Relaxed structures: AlSb/InP0.3125Sb0.6875 on InAs0.5625Sb0.4375(001)

Each layer is strained to the substrate's lattice, and an alloy is one quasirandom cell.

Bulk InP0.3125Sb0.6875, strained in its (001) plane (16 In, 5 P and 11 Sb atoms), relaxed in r2SCAN+rVV10:
32
Lattice="8.8798 0 0 0 8.8798 0 0 0 12.7346" pbc="T T T"
In 0.001 4.454 0.823
In 4.437 4.435 0.865
In 0.163 8.861 0.939
In 4.261 0.001 0.973
Sb 2.196 4.452 2.508
Sb 6.683 4.467 2.508
P 2.189 8.846 2.53
Sb 6.674 8.858 2.493
In 2.099 2.086 3.995
In 6.824 2.232 4.142
In 2.205 6.768 4.101
In 6.664 6.653 4.243
P 0.069 2.224 5.584
Sb 4.413 2.223 5.57
P 4.39 6.649 5.556
P 0.042 6.661 5.57
In 0.022 8.876 6.929
In 0.13 4.455 7.013
In 4.435 8.731 7.034
In 4.295 4.577 7.115
P 2.19 4.472 8.605
Sb 6.674 4.466 8.645
Sb 6.692 8.857 8.633
Sb 2.2 8.869 8.656
In 2.219 2.385 10.137
In 2.199 6.514 10.169
In 6.651 2.201 10.313
In 6.673 6.682 10.355
Sb 0.056 2.203 11.929
Sb 4.374 2.205 11.937
Sb 0.062 6.678 11.937
Sb 4.375 6.673 11.944

A superlattice of the two layers (24 Al, 24 In, 9 P and 39 Sb atoms), relaxed in r2SCAN:
96
Lattice="8.8798 0 0 0 8.8798 0 0 0 37.2529" pbc="T T T"
Al 0.03 4.453 0.618
Al 4.416 4.619 0.715
Al 0.008 8.868 0.668
Al 4.438 8.715 0.78
Sb 2.196 4.474 2.209
Sb 6.687 4.472 2.158
Sb 6.691 8.849 2.221
Sb 2.194 8.85 2.233
Al 2.222 2.225 3.701
Al 6.661 2.233 3.681
Al 6.7 6.648 3.745
Al 2.185 6.658 3.766
Sb 4.446 2.226 5.222
Sb 8.877 2.227 5.227
Sb 4.447 6.654 5.236
Sb 8.877 6.654 5.307
Al 4.444 0.003 6.756
Al 8.878 0.018 6.779
Al 0 4.423 6.786
Al 4.443 4.437 6.762
Sb 2.226 0.006 8.295
Sb 6.656 0.006 8.295
Sb 2.227 4.434 8.293
Sb 6.656 4.434 8.294
Al 2.224 2.225 9.824
Al 6.658 2.222 9.819
Al 2.221 6.655 9.816
Al 6.66 6.657 9.811
Sb 4.445 2.228 11.339
Sb 8.877 2.227 11.342
Sb 4.444 6.651 11.34
Sb 8.876 6.651 11.341
Al 4.44 0.004 12.841
Al 0 -0.001 12.851
Al 4.453 4.435 12.878
Al 8.867 4.438 12.886
Sb 2.227 0.005 14.357
Sb 6.653 0.005 14.362
Sb 2.225 4.433 14.385
Sb 6.654 4.433 14.444
Al 2.219 2.208 15.904
Al 6.658 2.175 15.948
Al 2.242 6.669 15.876
Al 6.64 6.701 15.921
Sb 0.019 2.166 17.433
Sb 4.416 2.165 17.44
Sb 0.022 6.715 17.352
Sb 4.419 6.706 17.439
In 0.002 4.481 19.006
In 4.439 4.434 19.078
In 0.125 8.833 19.2
In 4.296 8.876 19.258
Sb 2.188 4.458 20.721
Sb 6.693 4.475 20.73
P 2.182 8.837 20.771
Sb 6.679 8.852 20.803
In 2.092 2.091 22.237
In 6.831 2.255 22.405
In 2.204 6.759 22.357
In 6.665 6.632 22.521
Sb 4.408 2.23 23.83
P 4.386 6.641 23.836
P 0.074 2.229 23.856
P 0.047 6.653 23.851
In 0.024 8.876 25.216
In 0.131 4.453 25.311
In 4.431 8.736 25.313
In 4.294 4.571 25.405
P 2.193 4.47 26.909
Sb 6.689 8.858 26.931
Sb 6.672 4.463 26.953
Sb 2.202 8.871 26.958
In 2.218 2.389 28.456
In 2.202 6.51 28.482
In 6.65 2.197 28.633
In 6.671 6.684 28.671
Sb 0.057 2.212 30.262
Sb 4.371 2.213 30.27
Sb 0.065 6.668 30.261
Sb 4.372 6.663 30.276
In 8.875 4.458 31.918
In 4.243 0.001 32.036
In 4.439 4.434 31.961
In 0.179 8.857 32
Sb 6.674 8.856 33.524
Sb 2.193 4.454 33.622
Sb 6.683 4.468 33.628
P 2.187 8.85 33.628
In 2.091 2.082 35.127
In 6.817 2.187 35.222
In 2.202 6.776 35.226
In 6.67 6.701 35.325
P 0.036 2.184 36.726
Sb 4.427 2.195 36.708
P 0.021 6.695 36.717
P 4.416 6.699 36.696
